Relaxed surfaces of TlMg7RhSn15O40 (Pm)

Miller indices refer to the conventional cell with roughly a = 10.3 Å, b = 7.9 Å, c = 10.3 Å, beta = 90.2°. A slab's termination, or an adsorbate's site, needn't be the most stable one. Unless it was free, the lattice is the bulk crystal's, which may come from another functional.

A (120) slab (21 Mg, 120 O, 3 Rh, 45 Sn and 3 Tl atoms), relaxed in r2SCAN with the first 64 atoms held:
192
Lattice="10.2698 0 0 -0.0868 22.134 0 0 0 24.1029" pbc="T T F"
O 5.746 5.282 10.924
O 9.575 5.294 10.928
O 5.716 10.79 10.943
O 9.572 10.817 10.916
O 9.531 16.33 10.917
O 5.755 16.368 10.931
O 5.672 21.877 10.892
O 9.528 21.878 10.931
O 2.543 0.647 11.191
O 2.522 6.059 11.221
O 2.502 17.174 11.239
O 2.499 11.663 11.324
Mg 7.613 11.949 11.334
Mg 7.656 0.866 11.374
Mg 7.663 6.436 11.365
Mg 7.579 17.524 11.373
Sn 0.611 1.435 11.542
Sn 4.508 1.41 11.527
Sn 4.404 6.919 11.55
Sn 0.573 17.943 11.533
Sn 0.648 6.933 11.555
Sn 0.567 12.484 11.588
Sn 4.464 12.456 11.583
Sn 4.443 18.005 11.557
O 9.038 2.227 11.841
O 6.329 2.255 11.821
O 6.26 7.715 11.854
O 9.055 7.736 11.862
O 6.286 13.281 11.928
O 8.995 13.273 11.895
O 8.989 18.773 11.851
O 6.246 18.871 11.888
O 1.132 3.222 12.249
O 1.126 8.749 12.25
O 3.889 8.718 12.238
O 3.903 14.27 12.216
O 0.968 19.771 12.232
O 3.958 19.815 12.249
O 3.947 3.183 12.266
O 1.088 14.287 12.255
Sn 9.534 4.027 12.55
Sn 5.769 9.516 12.543
Sn 9.357 20.596 12.548
Sn 5.794 4.03 12.555
Sn 9.523 9.545 12.554
Sn 5.75 15.093 12.566
Sn 9.49 15.088 12.568
Rh 5.701 20.701 12.588
Mg 2.525 10.05 12.747
Mg 2.507 15.58 12.734
Mg 2.55 4.505 12.755
Tl 2.461 21.164 12.765
O 7.668 4.896 12.884
O 7.66 10.395 12.879
O 7.624 15.958 12.899
O 7.605 21.566 12.919
O 0.577 0.188 13.208
O 4.593 0.196 13.211
O 4.438 5.643 13.179
O 0.611 5.659 13.182
O 0.571 11.196 13.185
O 4.4 11.191 13.184
O 0.567 16.725 13.185
O 4.394 16.711 13.177
O 5.701 12.392 7.175
O 5.762 1.36 7.279
O 9.619 1.357 7.263
O 5.792 6.904 7.288
O 9.59 6.854 7.257
O 9.555 12.418 7.265
O 5.684 17.96 7.262
O 9.546 17.969 7.262
O 2.478 13.272 7.533
O 2.545 2.112 7.562
O 2.55 7.697 7.607
O 2.475 18.698 7.58
Mg 7.676 2.335 7.808
Mg 7.622 7.893 7.819
Mg 7.598 13.384 7.774
Mg 7.607 18.956 7.782
Sn 0.639 2.811 7.937
Sn 4.456 2.812 7.936
Sn 0.599 8.292 7.918
Sn 4.506 8.367 7.942
Sn 0.532 13.908 7.928
Sn 4.472 13.887 7.877
Sn 0.576 19.411 7.948
Sn 4.38 19.403 7.94
O 8.98 14.835 8.031
O 6.28 14.855 7.991
O 6.219 20.352 8.03
O 6.3 3.747 8.09
O 9.056 3.734 8.093
O 9.022 9.241 8.074
O 6.294 9.348 8.116
O 8.995 20.343 8.085
O 4.016 10.28 8.343
O 1.006 10.179 8.448
O 1.142 4.663 8.5
O 3.938 4.669 8.476
O 1.076 15.736 8.514
O 3.904 15.703 8.513
O 1.076 21.262 8.514
O 3.855 21.251 8.492
Sn 9.579 -0.002 8.809
Sn 5.784 5.53 8.818
Sn 9.554 5.518 8.822
Sn 9.406 11.055 8.805
Rh 5.73 11.154 8.819
Sn 5.738 16.604 8.797
Sn 9.495 16.61 8.798
Sn 5.708 22.115 8.812
Mg 2.558 0.445 9.012
Mg 2.543 5.965 9.048
Tl 2.512 11.543 9.049
Mg 2.501 17.011 9.065
O 7.697 0.814 9.218
O 7.673 6.354 9.234
O 7.619 17.438 9.211
O 7.631 11.981 9.251
O 0.68 1.57 9.528
O 4.39 1.575 9.521
O 0.669 7.094 9.533
O 4.39 7.1 9.527
O 4.535 12.726 9.55
O 0.615 18.16 9.532
O 4.347 18.151 9.531
O 0.555 12.698 9.561
O 5.828 3.839 14.571
O 9.512 3.827 14.564
O 5.743 9.43 14.611
O 9.609 9.366 14.565
O 5.756 14.924 14.583
O 9.474 14.92 14.581
O 5.71 20.422 14.576
O 9.486 20.449 14.57
O 2.52 4.624 14.904
O 2.48 10.231 14.876
O 2.478 15.651 14.881
Mg 7.652 4.993 15.043
O 2.462 21.241 15.029
Mg 7.569 21.588 15.019
Mg 7.596 10.511 15.102
Mg 7.615 16.062 15.061
Sn 0.61 5.408 15.29
Sn 4.452 5.413 15.275
Sn 0.576 10.984 15.274
Sn 4.411 10.989 15.276
Sn 0.591 16.486 15.297
Sn 4.365 16.48 15.293
Sn 0.521 22.025 15.359
Sn 4.424 21.996 15.353
O 9.05 6.31 15.451
O 9.046 0.751 15.642
O 9.006 11.836 15.588
O 6.242 11.878 15.588
O 6.211 17.329 15.64
O 9.01 17.353 15.597
O 6.318 0.755 15.695
O 6.276 6.259 15.701
O 3.935 7.31 15.703
O 3.935 1.662 16.015
Rh 5.704 8.103 16.049
O 1.088 18.279 16.026
O 3.844 18.263 16.01
O 1.138 1.677 16.057
O 1.089 12.748 16.053
O 3.873 12.744 16.062
Sn 5.704 19.186 16.148
Sn 5.769 2.615 16.177
Sn 9.552 2.611 16.172
Sn 9.442 8.139 16.161
Sn 5.715 13.7 16.187
Sn 9.513 13.684 16.175
Sn 9.498 19.2 16.163
Mg 2.539 3.067 16.3
O 1.011 7.129 16.296
Mg 2.48 14.143 16.321
O 7.635 8.909 16.437
Mg 2.476 19.654 16.378
O 7.605 19.9 16.519
O 7.662 3.327 16.551
Tl 2.516 8.688 16.646
O 7.621 14.398 16.559
O 0.575 4.062 16.832
O 4.437 4.055 16.821
O 4.542 9.624 16.843
O 0.554 15.135 16.84
O 4.396 15.135 16.846
O 0.488 9.657 16.894
O 0.511 20.646 16.872
O 4.414 20.627 16.882

A (010) slab (14 Mg, 80 O, 2 Rh, 30 Sn and 2 Tl atoms), relaxed in r2SCAN with the first 64 atoms held:
128
Lattice="10.2698 0 0 -0.0434 10.337 0 0 0 28.2622" pbc="T T F"
O 2.543 2.932 11.109
O 6.329 4.66 11.123
O 5.759 1.981 11.153
O 9.615 1.996 11.188
Mg 7.656 3.203 11.201
Sn 0.611 3.794 11.155
Sn 4.508 3.766 11.15
O 9.038 4.641 11.151
O 1.132 5.716 11.177
O 3.947 5.686 11.207
Sn 5.794 6.58 11.174
Sn 9.534 6.575 11.171
Mg 2.55 7.095 11.191
O 7.668 7.506 11.172
O 0.611 8.326 11.179
O 4.438 8.309 11.181
O 1.055 0.493 13.157
O 4.045 0.541 13.157
Sn 9.444 1.376 13.157
Rh 5.787 1.489 13.157
Tl 2.548 1.985 13.157
O 7.692 2.415 13.157
O 0.577 3.225 13.157
O 4.593 3.232 13.157
O 9.575 7.147 13.157
O 5.798 7.187 13.157
O 2.545 8.05 13.157
Mg 7.622 8.425 13.157
Sn 0.616 8.873 13.157
Sn 4.487 8.939 13.157
O 9.032 9.761 13.157
O 6.289 9.866 13.157
O 9.615 1.996 15.125
Mg 7.656 3.203 15.112
O 1.132 5.716 15.136
O 3.947 5.686 15.106
Sn 5.794 6.58 15.139
Sn 9.534 6.575 15.142
Mg 2.55 7.095 15.122
O 7.668 7.506 15.141
O 0.611 8.326 15.135
O 4.438 8.309 15.132
O 5.759 1.981 15.16
O 2.543 2.932 15.204
Sn 0.611 3.794 15.158
Sn 4.508 3.766 15.163
O 9.038 4.641 15.162
O 6.329 4.66 15.19
O 1.17 0.541 17.109
O 3.932 0.508 17.109
Sn 5.812 1.363 17.109
Sn 9.566 1.394 17.109
Mg 2.568 1.934 17.109
O 7.703 2.303 17.109
O 0.615 3.161 17.109
O 4.443 3.156 17.109
O 5.746 7.167 17.109
O 9.575 7.179 17.109
O 2.522 7.999 17.109
Mg 7.663 8.402 17.109
Sn 0.648 8.935 17.109
Sn 4.404 8.919 17.109
O 6.26 9.771 17.109
O 9.055 9.793 17.109
O 6.286 4.691 7.044
O 1.143 5.631 7.045
O 9.059 4.689 7.083
O 3.923 5.621 7.076
O 5.792 2.154 7.228
O 9.586 2.152 7.212
O 2.542 2.918 7.194
O 7.665 7.399 7.197
O 0.635 8.163 7.223
O 4.418 8.152 7.217
Sn 0.636 3.711 7.283
Sn 4.452 3.704 7.282
Sn 5.763 6.607 7.29
Sn 9.567 6.611 7.292
Mg 7.675 3.259 7.367
Mg 2.532 7.052 7.359
O 3.938 0.51 9.147
Sn 9.58 1.406 9.15
Sn 4.412 8.909 9.146
O 6.26 9.786 9.135
O 1.169 0.531 9.172
Sn 5.798 1.388 9.159
Mg 2.56 1.928 9.165
O 7.698 2.323 9.223
O 0.674 3.187 9.226
O 4.397 3.184 9.219
O 5.802 7.14 9.229
O 9.525 7.147 9.23
O 2.524 7.984 9.226
Mg 7.66 8.404 9.205
Sn 0.636 8.92 9.151
O 9.051 9.798 9.157
O 2.518 2.903 19.028
O 4.395 8.308 19.047
O 5.784 2.035 19.066
O 9.66 1.964 19.051
Mg 7.638 3.224 19.129
Sn 0.619 3.762 19.106
Sn 4.456 3.755 19.111
O 9.044 4.629 19.136
O 6.294 4.654 19.063
O 1.123 5.702 19.124
O 3.918 5.684 19.147
Sn 5.774 6.57 19.112
Sn 9.541 6.578 19.139
Mg 2.526 7.087 19.057
O 7.665 7.501 19.054
O 0.695 8.349 19.056
O 3.993 0.438 20.74
Rh 5.74 1.312 20.885
Mg 7.616 8.412 20.921
O 9.006 9.821 20.865
Sn 9.467 1.426 20.986
O 7.656 2.227 20.974
O 5.792 7.291 21.041
Sn 4.447 8.831 20.994
Sn 0.584 8.867 20.994
O 0.556 3.042 21.107
O 4.584 2.99 21.061
O 9.562 7.298 21.091
O 2.516 8.134 21.101
Tl 2.544 2.024 21.202
O 6.229 9.845 21.451
O 0.992 0.433 21.629
